Relaxed surfaces of N3Sc4Al (Cmcm)

Miller indices refer to the conventional cell with roughly a = 3.2 Å, b = 30.1 Å, c = 4.5 Å. A slab's termination, or an adsorbate's site, needn't be the most stable one. Unless it was free, the lattice is the bulk crystal's, which may come from another functional.

A (001) slab (6 Al, 18 N and 24 Sc atoms, net moment 2.1 μB), relaxed in r2SCAN:
48
Lattice="3.201 0 0 -1.6005 15.0782 0 0 0 26.0718" pbc="T T F"
Al 1.601 0.602 7.361
N 0 5.114 7.433
Sc 1.601 3.749 7.505
Sc 1.601 6.823 7.507
N 0 8.352 7.46
Sc 1.601 9.907 7.515
N 0 11.572 7.507
Sc 1.601 13.018 7.504
N 1.601 3.541 9.635
N 1.601 6.749 9.642
Sc 0 1.975 9.676
Sc 0 5.184 9.695
Sc 0 8.318 9.707
N 1.601 9.945 9.668
Sc 0 11.401 9.724
Al 0 14.409 9.672
Al 1.601 0.681 11.911
Sc 1.601 3.682 11.903
N 0 5.133 11.902
Sc 1.601 6.777 11.924
N 0 8.34 11.918
Sc 1.601 9.912 11.942
N 0 11.562 11.937
Sc 1.601 13.101 11.924
Sc 0 1.977 14.148
N 1.601 3.516 14.135
Sc 0 5.167 14.13
Sc 0 8.301 14.148
N 1.601 6.738 14.154
N 1.601 9.945 14.17
Sc 0 11.396 14.169
Al 0 14.397 14.161
Sc 1.601 3.677 16.348
Al 1.601 0.669 16.4
N 0 5.133 16.403
Sc 1.601 6.76 16.365
N 0 8.33 16.43
Sc 1.601 9.895 16.377
N 0 11.537 16.437
Sc 1.601 13.104 16.395
Sc 0 2.06 18.568
N 1.601 3.506 18.564
Sc 0 5.171 18.557
N 1.601 6.726 18.612
Sc 0 8.256 18.565
N 1.601 9.964 18.639
Sc 0 11.329 18.567
Al 0 14.476 18.71

A (190) slab (10 Al, 30 N and 40 Sc atoms, net moment 3.5 μB), relaxed in r2SCAN:
80
Lattice="4.4687 0 0 0 20.8529 0 0 0 25.094" pbc="T T F"
Al 3.352 9.172 7.565
Sc 3.352 4.966 7.67
N 1.117 5.161 7.749
Sc 1.117 7.307 7.797
N 3.352 2.897 7.893
N 1.117 0.646 7.98
Sc 3.352 0.599 8.01
Sc 1.117 2.822 7.95
N 3.352 14.684 8.038
N 3.352 19.257 8.039
Sc 3.352 12.573 8.149
Sc 1.117 14.953 8.093
N 1.117 17.02 8.065
Sc 3.352 17.093 8.114
Sc 1.117 19.281 8.087
Al 1.117 10.369 8.358
Al 3.352 7.226 9.73
Sc 1.117 5.203 10.04
Sc 3.352 2.88 10.069
N 1.117 2.974 10.112
Sc 1.117 0.687 10.221
N 3.352 0.704 10.203
N 3.352 12.493 10.261
N 1.117 14.789 10.26
Sc 3.352 14.825 10.31
Sc 1.117 17.079 10.324
N 3.352 17.051 10.268
N 1.117 19.307 10.256
Sc 3.352 19.292 10.272
Sc 3.352 10.235 10.393
Sc 1.117 12.636 10.372
Al 1.117 8.16 10.718
Al 3.352 5.005 12.135
Sc 3.352 0.669 12.391
Sc 1.117 3.01 12.379
N 1.117 0.779 12.492
N 1.117 12.544 12.544
N 3.352 14.821 12.541
Sc 3.352 17.064 12.535
Sc 1.117 19.331 12.52
N 3.352 10.277 12.602
Sc 3.352 12.578 12.574
Sc 1.117 14.845 12.559
N 1.117 17.088 12.553
N 3.352 19.365 12.55
Sc 3.352 8.046 12.715
Sc 1.117 10.387 12.703
Al 1.117 6.05 12.959
Al 3.352 2.896 14.376
Sc 1.117 0.821 14.701
Sc 3.352 19.273 14.722
Sc 1.117 12.617 14.822
N 3.352 12.601 14.838
Sc 3.352 14.829 14.77
N 1.117 14.857 14.826
Sc 1.117 17.083 14.784
N 3.352 17.119 14.834
N 1.117 19.415 14.834
N 1.117 10.352 14.892
Sc 3.352 10.369 14.873
N 3.352 8.082 14.982
Sc 1.117 8.176 15.025
Sc 3.352 5.853 15.054
Al 1.117 3.83 15.364
Al 3.352 0.687 16.736
Sc 1.117 19.336 16.945
Sc 3.352 12.627 17.007
Sc 1.117 14.816 16.98
N 3.352 14.888 17.029
Sc 3.352 16.956 17.001
Sc 3.352 8.234 17.144
N 3.352 10.41 17.114
Sc 1.117 10.457 17.084
N 1.117 12.652 17.055
N 1.117 17.224 17.056
N 1.117 8.159 17.201
Sc 3.352 3.749 17.298
N 3.352 5.895 17.345
Sc 1.117 6.09 17.424
Al 1.117 1.884 17.529

A (021) slab (6 Al, 18 N and 24 Sc atoms, net moment 2.6 μB), relaxed in r2SCAN:
48
Lattice="3.201 0 0 -1.6005 15.7264 0 0 0 28.7746" pbc="T T F"
Sc 1.601 10.845 7.6
N 0 9.505 7.949
Sc 1.601 7.898 8.439
N 0 6.421 8.819
Al 0 12.837 9.136
Sc 1.601 4.959 9.297
N 0 3.326 9.7
Sc 1.601 2.03 10.147
Sc 0 9.983 10.128
N 1.601 8.567 10.49
Al 0 14.81 10.908
Sc 0 7.021 10.987
N 1.601 5.502 11.364
Sc 1.601 12.258 11.749
Sc 0 4.016 11.855
N 0 10.778 12.195
N 1.601 2.428 12.264
Sc 0 0.939 12.719
Sc 1.601 9.189 12.671
N 0 7.677 13.092
Sc 1.601 6.178 13.541
Al 0 14.127 13.5
N 0 4.594 13.985
Sc 1.601 3.203 14.397
Sc 0 11.254 14.378
N 1.601 9.863 14.79
Sc 0 8.279 15.234
Al 1.601 0.329 15.274
N 1.601 6.779 15.682
Sc 0 5.268 16.103
Sc 1.601 13.518 16.056
N 0 12.028 16.511
N 1.601 3.678 16.58
Sc 1.601 10.441 16.92
Sc 0 2.198 17.026
N 0 8.955 17.41
Sc 1.601 7.435 17.788
Al 0 15.373 17.867
N 0 5.889 18.284
Sc 1.601 4.473 18.646
Sc 0 12.427 18.628
N 1.601 11.131 19.074
Sc 0 9.497 19.477
Al 1.601 1.62 19.639
N 1.601 8.036 19.956
Sc 0 6.558 20.336
N 1.601 4.952 20.826
Sc 0 3.612 21.175

A (170) slab (8 Al, 24 N and 32 Sc atoms, net moment 3.6 μB), relaxed in r2SCAN with the first 25 atoms held:
64
Lattice="4.4687 0 0 0 18.7849 0 0 0 25.2103" pbc="T T F"
Sc 3.352 16.209 10.745
N 1.117 16.242 10.77
Sc 1.117 14.031 11.121
N 3.352 13.998 11.096
N 1.117 11.748 11.418
Sc 3.352 11.787 11.447
N 3.352 9.495 11.738
Al 3.352 4.229 11.814
Sc 1.117 9.64 11.846
Sc 3.352 7.311 12.11
Sc 1.117 2.235 12.326
Al 1.117 5.317 12.622
Sc 3.352 18.69 12.589
N 1.117 0.051 12.697
Sc 1.117 16.544 12.988
N 3.352 16.583 13.017
N 1.117 14.333 13.339
Sc 3.352 14.3 13.315
Sc 1.117 12.122 13.69
N 3.352 12.089 13.665
N 1.117 9.839 13.988
Sc 3.352 9.878 14.017
N 3.352 7.586 14.308
Al 3.352 2.32 14.383
Sc 1.117 7.731 14.416
Sc 3.352 3.539 7.366
N 1.117 3.554 7.558
Sc 1.117 1.472 7.949
N 3.352 1.524 7.9
N 1.117 18.063 8.236
Sc 3.352 18.062 8.263
Sc 1.117 15.915 8.613
N 3.352 15.87 8.573
N 1.117 13.652 8.914
Sc 3.352 13.73 8.947
N 3.352 11.361 9.216
Sc 1.117 11.613 9.239
Al 3.352 6.018 9.389
Sc 1.117 4.136 9.561
Sc 3.352 9.287 9.609
Sc 3.352 1.805 10.04
N 1.117 1.904 10.1
Al 1.117 7.253 10.059
Sc 1.117 18.442 10.447
N 3.352 18.453 10.425
Sc 3.352 5.403 14.651
Sc 1.117 0.379 14.842
Al 1.117 3.474 15.13
Sc 3.352 16.686 15.271
N 1.117 16.892 15.422
Sc 1.117 14.534 15.506
N 3.352 14.6 15.521
Sc 3.352 12.387 15.823
N 1.117 12.404 15.868
Sc 1.117 10.225 16.18
N 3.352 10.179 16.206
N 1.117 7.958 16.547
Sc 3.352 8.005 16.478
Al 3.352 0.579 16.846
N 3.352 5.741 16.926
Sc 1.117 5.914 16.979
Sc 3.352 3.618 17.119
Sc 1.117 17.561 17.372
Al 1.117 1.826 17.507
